Relaxed structures: P63/mcm Zr5Ge3(0001) on Fd-3m ScNi2(111)

1 cell of Zr5Ge3(0001) on 3 of ScNi2(111), with [2-1-10] along [1-21]; the film is strained by +3.9% and +3.9% in the plane and −1.7% along its normal. The learned potential PET-MAD placed the film on the substrate, for up to three pairs of terminations. DFT then relaxed up to 6 Å on each side of the interface, with the rest of the substrate held and the rest of the film rigid, and the same atoms of each slab alone.

The interface (15 Ge, 36 Ni, 18 Sc and 25 Zr atoms), relaxed in r2SCAN+rVV10:
94
Lattice="0 8.3745 0 -7.2525 -4.1872 0 0 0 38.4" pbc="T T F"
Sc -4.833 -0.005 7.387
Sc -7.251 4.183 7.387
Sc -2.416 4.183 7.387
Ni -7.25 -1.398 7.877
Ni -4.832 2.789 7.877
Ni -2.415 6.976 7.877
Sc -7.248 1.393 8.453
Sc -2.413 1.393 8.453
Sc -4.831 5.581 8.453
Ni -6.042 -0.698 9.823
Ni -3.631 -0.697 9.824
Ni -4.835 1.389 9.823
Ni 0.001 1.389 9.823
Ni -6.048 3.49 9.824
Ni -3.625 3.489 9.823
Ni -1.213 3.49 9.824
Ni -2.417 5.576 9.823
Ni -1.207 7.676 9.823
Sc -4.835 -2.792 11.367
Sc -2.418 1.396 11.367
Sc 0 5.583 11.367
Ni -4.836 0.001 11.803
Ni -0.001 0.001 11.803
Ni -2.418 4.188 11.803
Sc -2.417 -1.395 12.304
Sc -4.835 2.792 12.304
Sc 0 2.792 12.304
Ni -6.031 -3.482 13.747
Ni -4.834 -1.408 13.747
Ni -6.047 0.704 13.745
Ni -3.611 0.7 13.744
Ni -1.215 0.698 13.745
Ni -7.246 2.778 13.744
Ni -2.413 2.802 13.789
Ni -3.616 4.88 13.786
Ni -1.215 4.877 13.789
Sc -4.711 2.851 15.349
Sc -2.407 6.847 15.35
Sc -0.108 2.854 15.354
Ni -4.853 -2.779 15.727
Ni -7.223 1.409 15.721
Ni -2.412 1.366 15.721
Sc -4.833 -0.002 16.011
Sc -7.246 4.187 16.011
Sc -2.412 4.188 16.774
Ni -6.061 -2.08 17.695
Ni -7.23 0.038 17.741
Ni -2.407 -0.041 17.685
Ni -6.001 2.11 17.684
Ni -3.586 2.057 17.745
Ni -1.228 2.061 17.741
Ni -4.834 4.227 17.748
Ni -1.154 6.27 17.746
Ni -3.657 -2.11 17.751
Zr -4.819 -0.004 18.843
Zr -7.236 4.184 18.843
Ge -5.179 -2.587 20.097
Ge -2.396 0.999 20.075
Ge -6.893 1.585 20.075
Zr -4.336 3.067 20.142
Zr -0.484 3.077 20.137
Zr -2.401 6.418 20.142
Zr -4.816 0.009 21.568
Zr -7.244 4.176 21.567
Ge -6.859 -1.616 22.912
Ge -2.411 -0.971 22.92
Zr -2.41 2.03 22.893
Ge -5.194 2.583 22.92
Zr -4.262 5.259 22.893
Zr -0.54 5.269 22.895
Zr -7.246 -4.184 24.296
Zr -4.829 0.003 24.297
Ge -5.197 -2.575 25.67
Ge -2.412 0.975 25.67
Ge -6.88 1.611 25.67
Zr -4.265 3.12 25.671
Zr -0.554 3.118 25.669
Zr -2.412 6.337 25.671
Zr -7.244 -4.181 27.074
Zr -4.827 0.006 27.074
Ge -6.84 -1.621 28.441
Ge -2.41 -0.921 28.444
Zr -2.411 2.083 28.368
Ge -5.232 2.562 28.442
Zr -4.24 5.248 28.366
Zr -0.586 5.251 28.369
Zr -4.835 0.004 30.006
Zr -7.241 4.193 30.004
Zr -4.188 3.167 31.004
Zr -0.639 3.168 31.002
Zr -2.414 6.259 31.011
Ge -5.171 -2.589 31.085
Ge -2.409 0.993 31.082
Ge -6.9 1.601 31.086

The strained slab of P63/mcm Zr5Ge3(0001) alone (15 Ge and 25 Zr atoms), relaxed in r2SCAN+rVV10:
40
Lattice="0 8.3745 0 -7.2525 -4.1872 0 0 0 25.6" pbc="T T F"
Zr -7.25 -4.136 6.666
Zr -4.868 -0.013 6.666
Ge -5.219 -2.559 7.826
Ge -2.416 0.973 7.784
Ge -6.875 1.623 7.784
Zr -0.518 3.102 8.141
Zr -4.348 3.074 8.161
Zr -2.409 6.433 8.16
Zr -4.819 0.01 9.341
Zr -7.244 4.185 9.34
Zr -2.406 2.026 10.687
Zr -4.251 5.257 10.71
Zr -0.531 5.275 10.687
Ge -6.852 -1.616 10.753
Ge -2.402 -0.957 10.781
Ge -5.197 2.575 10.781
Zr -7.244 -4.182 12.117
Zr -4.827 0.006 12.118
Ge -5.194 -2.573 13.491
Ge -2.41 0.977 13.491
Ge -6.877 1.613 13.491
Zr -4.262 3.123 13.492
Zr -0.551 3.12 13.491
Zr -2.409 6.34 13.492
Zr -7.241 -4.179 14.895
Zr -4.824 0.008 14.896
Zr -2.408 2.085 16.189
Zr -4.237 5.251 16.187
Zr -0.583 5.253 16.191
Ge -6.837 -1.619 16.262
Ge -2.408 -0.919 16.265
Ge -5.229 2.565 16.263
Zr -7.238 -4.179 17.825
Zr -4.832 0.006 17.827
Zr -4.186 3.169 18.825
Zr -0.636 3.17 18.823
Zr -2.412 6.261 18.832
Ge -5.168 -2.587 18.907
Ge -2.407 0.995 18.903
Ge -6.897 1.604 18.907

The interface (15 Ge, 36 Ni, 18 Sc and 25 Zr atoms), relaxed in r2SCAN+rVV10:
94
Lattice="0 8.3745 0 -7.2525 -4.1872 0 0 0 38.4" pbc="T T F"
Sc -4.833 -0.005 7.072
Sc -7.251 4.183 7.072
Sc -2.416 4.183 7.072
Ni -7.25 -1.398 7.562
Ni -4.832 2.789 7.562
Ni -2.415 6.976 7.562
Sc -7.248 1.393 8.137
Sc -2.413 1.393 8.137
Sc -4.831 5.581 8.137
Ni -6.042 -0.698 9.508
Ni -3.631 -0.697 9.508
Ni -4.835 1.389 9.508
Ni 0.001 1.389 9.508
Ni -6.048 3.49 9.508
Ni -3.625 3.489 9.508
Ni -1.213 3.49 9.508
Ni -2.417 5.576 9.508
Ni -1.207 7.676 9.508
Sc -4.835 -2.792 11.051
Sc -2.418 1.396 11.051
Sc 0 5.583 11.051
Ni -4.836 0.001 11.488
Ni -0.001 0.001 11.488
Ni -2.418 4.188 11.488
Sc -2.417 -1.395 11.989
Sc -4.835 2.792 11.989
Sc 0 2.792 11.989
Ni -4.829 -1.391 13.468
Ni -6.035 0.698 13.458
Ni -3.626 0.696 13.458
Ni -1.204 0.691 13.458
Ni -7.25 2.793 13.459
Ni -2.41 2.794 13.457
Ni -6.045 4.879 13.468
Ni -3.614 4.879 13.464
Ni -1.206 4.878 13.457
Sc -7.215 -1.417 14.942
Sc -4.826 2.817 14.944
Sc -2.434 6.961 14.944
Ni -7.25 1.394 15.408
Ni -2.414 1.396 15.408
Ni -4.824 5.578 15.423
Sc -4.829 0.081 16.003
Sc -2.338 4.143 15.999
Sc -0.065 8.331 16.003
Ni -6.021 -2.105 17.325
Ni -4.827 4.188 17.332
Ni -3.622 6.275 17.332
Ni -7.208 0.014 17.37
Ni -2.431 0.018 17.371
Ni -6.065 2.098 17.371
Ni -3.574 2.101 17.384
Ni -1.197 2.05 17.37
Ni -1.188 6.235 17.384
Zr -6.756 -3.895 19.087
Zr -4.839 -0.573 19.086
Zr -2.923 4.481 19.096
Ge -2.125 -1.225 19.309
Ge -4.835 2.455 19.309
Ge -0.296 2.964 19.308
Zr -7.249 1.395 20.192
Zr -2.413 1.396 20.192
Ge -0.399 -0.229 21.82
Ge -4.834 0.463 21.82
Ge -1.999 3.948 21.828
Zr -6.642 -1.746 21.868
Zr -4.831 3.476 21.877
Zr -3.007 6.636 21.877
Zr -7.236 1.401 23.141
Zr -2.412 1.382 23.141
Zr -4.833 -0.645 24.584
Ge -4.833 2.367 24.584
Ge -0.365 3.004 24.584
Zr -6.686 4.513 24.584
Zr -2.975 4.51 24.583
Ge -2.048 7.191 24.584
Zr -7.25 1.396 25.958
Zr -2.414 1.397 25.958
Zr -6.695 -1.716 27.346
Zr -2.97 -1.712 27.347
Ge -4.832 0.438 27.32
Zr -4.833 3.434 27.346
Ge -2.037 3.972 27.317
Ge -0.373 8.157 27.319
Zr -7.25 1.397 28.71
Zr -2.41 1.398 28.709
Zr -6.675 -3.854 29.902
Zr -4.833 -0.658 29.902
Zr -2.99 4.524 29.897
Ge -2.007 -1.159 30.245
Ge -4.831 2.323 30.236
Ge -0.402 3.027 30.246
Zr -7.248 1.398 31.381
Zr -2.418 1.401 31.381

The strained slab of P63/mcm Zr5Ge3(0001) alone (15 Ge and 25 Zr atoms), relaxed in r2SCAN+rVV10:
40
Lattice="0 8.3745 0 -7.2525 -4.1872 0 0 0 25.6" pbc="T T F"
Ge -2.123 -1.225 6.597
Ge -4.836 2.45 6.598
Ge -0.309 2.97 6.613
Zr -6.768 -3.894 6.757
Zr -4.848 -0.567 6.757
Zr -2.902 4.467 6.768
Zr -7.249 1.418 7.775
Zr -2.434 1.379 7.775
Zr -6.66 -1.739 9.361
Ge -0.397 -0.226 9.357
Ge -4.839 0.456 9.356
Zr -4.832 3.433 9.365
Ge -2.002 3.946 9.353
Zr -2.972 6.654 9.365
Zr -7.243 1.397 10.704
Zr -2.414 1.386 10.704
Zr -4.832 -0.648 12.11
Ge -4.833 2.364 12.109
Ge -0.365 3.001 12.11
Zr -6.686 4.51 12.11
Zr -2.974 4.507 12.109
Ge -2.048 7.188 12.11
Zr -7.25 1.393 13.484
Zr -2.414 1.394 13.484
Ge -4.832 0.435 14.845
Ge -2.036 3.969 14.843
Ge -0.373 8.154 14.845
Zr -6.695 -1.719 14.872
Zr -2.97 -1.715 14.873
Zr -4.833 3.431 14.872
Zr -7.249 1.394 16.236
Zr -2.41 1.395 16.234
Zr -4.832 -0.661 17.427
Zr -6.675 4.517 17.428
Zr -2.99 4.521 17.422
Ge -4.831 2.32 17.762
Ge -0.401 3.024 17.771
Ge -2.007 7.213 17.77
Zr -7.248 1.395 18.906
Zr -2.418 1.398 18.907

The interface (15 Ge, 36 Ni, 18 Sc and 25 Zr atoms), relaxed in r2SCAN+rVV10:
94
Lattice="0 8.3745 0 -7.2525 -4.1872 0 0 0 38.4" pbc="T T F"
Sc -4.833 -0.005 6.859
Sc -7.251 4.183 6.859
Sc -2.416 4.183 6.859
Ni -7.25 -1.398 7.35
Ni -4.832 2.789 7.35
Ni -2.415 6.976 7.35
Sc -7.248 1.393 7.925
Sc -2.413 1.393 7.925
Sc -4.831 5.581 7.925
Ni -6.042 -0.698 9.296
Ni -3.631 -0.697 9.296
Ni -4.835 1.389 9.296
Ni 0.001 1.389 9.296
Ni -6.048 3.49 9.296
Ni -3.625 3.489 9.296
Ni -1.213 3.49 9.296
Ni -2.417 5.576 9.296
Ni -1.207 7.676 9.296
Sc -4.835 -2.792 10.839
Sc -2.418 1.396 10.839
Sc 0 5.583 10.839
Ni -4.836 0.001 11.275
Ni -0.001 0.001 11.275
Ni -2.418 4.188 11.275
Sc -2.417 -1.395 11.777
Sc -4.835 2.792 11.777
Sc 0 2.792 11.777
Ni -2.416 2.769 13.235
Ni -3.631 4.895 13.236
Ni -1.183 4.885 13.235
Ni -4.825 -1.385 13.254
Ni -6.028 0.685 13.255
Ni -3.633 0.689 13.259
Ni -1.194 0.69 13.272
Ni -7.243 2.798 13.269
Ni -6.045 4.877 13.267
Sc -7.185 -1.462 14.714
Sc -2.38 -1.322 14.714
Sc -4.908 2.77 14.715
Ni -4.84 -2.767 15.226
Ni -7.219 1.392 15.225
Ni -2.431 1.373 15.231
Sc -2.414 4.182 15.457
Sc -4.827 -0.001 16.012
Sc -7.248 -4.185 16.086
Ni -7.236 -0.034 17.134
Ni -3.65 2.103 17.15
Ni -3.589 6.297 17.133
Ni -1.173 6.265 17.147
Ni -6.058 -2.05 17.197
Ni -2.436 -0.051 17.196
Ni -5.985 2.091 17.184
Ni -1.225 2.069 17.156
Ni -4.829 4.216 17.151
Zr -2.398 4.186 18.186
Ge -0.309 2.583 19.332
Ge -4.836 3.183 19.332
Ge -2.033 6.794 19.341
Zr -4.797 -2.203 19.444
Zr -6.726 1.085 19.448
Zr -2.907 1.122 19.451
Zr -7.222 4.198 20.538
Zr -2.403 4.186 20.817
Zr -6.686 -1.084 22.094
Zr -2.95 -1.067 22.092
Ge -2.004 1.591 22.149
Zr -4.814 2.171 22.093
Ge -4.832 5.156 22.15
Ge -0.355 5.837 22.147
Zr -7.222 4.201 23.47
Zr -2.395 4.183 23.505
Zr -4.805 -2.141 24.881
Zr -6.665 1.078 24.882
Zr -2.952 1.075 24.882
Ge -0.338 2.584 24.881
Ge -4.806 3.221 24.881
Ge -2.02 6.772 24.881
Zr -7.223 4.192 26.256
Zr -2.39 4.192 26.256
Zr -6.667 -1.053 27.629
Zr -2.959 -1.074 27.628
Ge -1.977 1.594 27.632
Zr -4.796 2.148 27.627
Ge -4.847 5.134 27.634
Ge -0.348 5.849 27.634
Zr -2.394 4.19 28.961
Zr -7.223 4.197 29.236
Zr -4.809 -2.08 30.19
Zr -6.622 1.053 30.194
Zr -3.002 1.055 30.193
Ge -0.398 2.609 30.427
Ge -4.761 3.253 30.423
Ge -2.017 6.712 30.419
Zr -2.396 4.195 31.623

The strained slab of P63/mcm Zr5Ge3(0001) alone (15 Ge and 25 Zr atoms), relaxed in r2SCAN+rVV10:
40
Lattice="0 8.3745 0 -7.2525 -4.1872 0 0 0 26.88" pbc="T T F"
Zr -2.416 4.2 6.668
Ge -0.376 2.642 7.828
Ge -4.776 3.215 7.841
Ge -2.05 6.736 7.848
Zr -4.826 -2.145 8.128
Zr -6.691 1.093 8.116
Zr -2.953 1.087 8.107
Zr -7.223 -4.168 9.08
Zr -2.414 4.188 9.319
Zr -6.692 -1.077 10.652
Zr -2.964 -1.066 10.66
Ge -2.003 1.6 10.697
Zr -4.829 2.169 10.66
Ge -4.845 5.143 10.712
Ge -0.375 5.846 10.703
Zr -7.24 -4.174 12.036
Zr -2.405 4.191 12.047
Zr -4.817 -2.138 13.442
Zr -6.676 1.081 13.443
Zr -2.964 1.077 13.443
Ge -0.349 2.587 13.443
Ge -4.818 3.224 13.443
Ge -2.032 6.774 13.442
Zr -7.235 4.194 14.817
Zr -2.401 4.194 14.817
Zr -6.679 -1.05 16.19
Zr -2.971 -1.071 16.189
Ge -1.989 1.596 16.194
Zr -4.808 2.151 16.188
Ge -4.859 5.137 16.195
Ge -0.36 5.851 16.195
Zr -2.406 4.193 17.522
Zr -7.235 -4.175 17.798
Zr -4.82 -2.078 18.752
Zr -6.634 1.056 18.755
Zr -3.013 1.057 18.754
Ge -0.409 2.611 18.988
Ge -4.772 3.256 18.984
Ge -2.028 6.714 18.981
Zr -2.407 4.198 20.184
